Relaxed structures: Ti6In2N

In Ti6In2N, every In atom was replaced by Sc or Y. Each began in the structure of Ti6In2N, and the atoms and the lattice relaxed within its symmetry.

Ti6In2N (P-3m1), relaxed in HSE03:
{"group": "P-3m1", "cell": {"a": 5.929, "c": 4.771}, "sites": [["In", "2d", "1/3", "2/3", 0.7536], ["N", "1a", 0, 0, 0], ["Ti", "6i", 0.1625, 0.325, 0.257]]}

Ti6Sc2N (P-3m1), relaxed in PBEsol:
{"group": "P-3m1", "cell": {"a": 6.056, "c": 4.717}, "sites": [["N", "1a", 0, 0, 0], ["Sc", "2d", "1/3", "2/3", 0.745], ["Ti", "6i", 0.1598, 0.3196, 0.2515]]}

Ti6Sc2N (P-3m1), relaxed in r2SCAN+SOC:
{"group": "P-3m1", "cell": {"a": 6.125, "c": 4.776}, "sites": [["N", "1a", 0, 0, 0], ["Sc", "2d", "1/3", "2/3", 0.7379], ["Ti", "6i", 0.1595, 0.3189, 0.249]]}

Ti6Sc2N (P-3m1), relaxed in HSE06:
{"group": "P-3m1", "cell": {"a": 6.112, "c": 4.767}, "sites": [["N", "1a", 0, 0, 0], ["Sc", "2d", "1/3", "2/3", 0.7345], ["Ti", "6i", 0.1592, 0.3183, 0.2468]]}

Ti6Sc2N (P-3m1), relaxed in HSE03:
{"group": "P-3m1", "cell": {"a": 6.115, "c": 4.769}, "sites": [["N", "1a", 0, 0, 0], ["Sc", "2d", "1/3", "2/3", 0.7352], ["Ti", "6i", 0.1591, 0.3183, 0.247]]}

Ti6Y2N (P-3m1), relaxed in PBEsol:
{"group": "P-3m1", "cell": {"a": 6.305, "c": 4.759}, "sites": [["N", "1a", 0, 0, 0], ["Ti", "6i", 0.1527, 0.3053, 0.2498], ["Y", "2d", "1/3", "2/3", 0.7463]]}

Ti6Y2N (P-3m1), relaxed in r2SCAN+SOC:
{"group": "P-3m1", "cell": {"a": 6.4, "c": 4.8}, "sites": [["N", "1a", 0, 0, 0], ["Ti", "6i", 0.1518, 0.3037, 0.2485], ["Y", "2d", "1/3", "2/3", 0.7432]]}

Ti6Y2N (P-3m1), relaxed in HSE06:
{"group": "P-3m1", "cell": {"a": 6.387, "c": 4.791}, "sites": [["N", "1a", 0, 0, 0], ["Ti", "6i", 0.1517, 0.3035, 0.2463], ["Y", "2d", "1/3", "2/3", 0.741]]}

Ti6Y2N (P-3m1), relaxed in HSE03:
{"group": "P-3m1", "cell": {"a": 6.391, "c": 4.792}, "sites": [["N", "1a", 0, 0, 0], ["Ti", "6i", 0.1515, 0.303, 0.2469], ["Y", "2d", "1/3", "2/3", 0.7418]]}

Ti6Y2N (P-3m1), held on the lattice of Ti6In2N, relaxed in r2SCAN:
{"group": "P-3m1", "cell": {"a": 5.932, "c": 4.793}, "sites": [["N", "1a", 0, 0, 0], ["Ti", "6i", 0.1589, 0.3178, 0.2543], ["Y", "2d", "1/3", "2/3", 0.7424]]}

Ti6Y2N (P-3m1), held on the lattice of Ti6In2N, relaxed in PBEsol:
{"group": "P-3m1", "cell": {"a": 5.878, "c": 4.755}, "sites": [["N", "1a", 0, 0, 0], ["Ti", "6i", 0.1592, 0.3185, 0.2552], ["Y", "2d", "1/3", "2/3", 0.7468]]}

Ti6Y2N (P-3m1), held on the lattice of Ti6In2N, relaxed in r2SCAN+SOC:
{"group": "P-3m1", "cell": {"a": 5.931, "c": 4.792}, "sites": [["N", "1a", 0, 0, 0], ["Ti", "6i", 0.159, 0.318, 0.2543], ["Y", "2d", "1/3", "2/3", 0.7425]]}

Ti6Y2N (P-3m1), held on the lattice of Ti6In2N, relaxed in HSE06:
{"group": "P-3m1", "cell": {"a": 5.924, "c": 4.765}, "sites": [["N", "1a", 0, 0, 0], ["Ti", "6i", 0.1588, 0.3177, 0.253], ["Y", "2d", "1/3", "2/3", 0.74]]}

Ti6Y2N (P-3m1), held on the lattice of Ti6In2N, relaxed in HSE03:
{"group": "P-3m1", "cell": {"a": 5.929, "c": 4.77}, "sites": [["N", "1a", 0, 0, 0], ["Ti", "6i", 0.1587, 0.3174, 0.2531], ["Y", "2d", "1/3", "2/3", 0.7407]]}
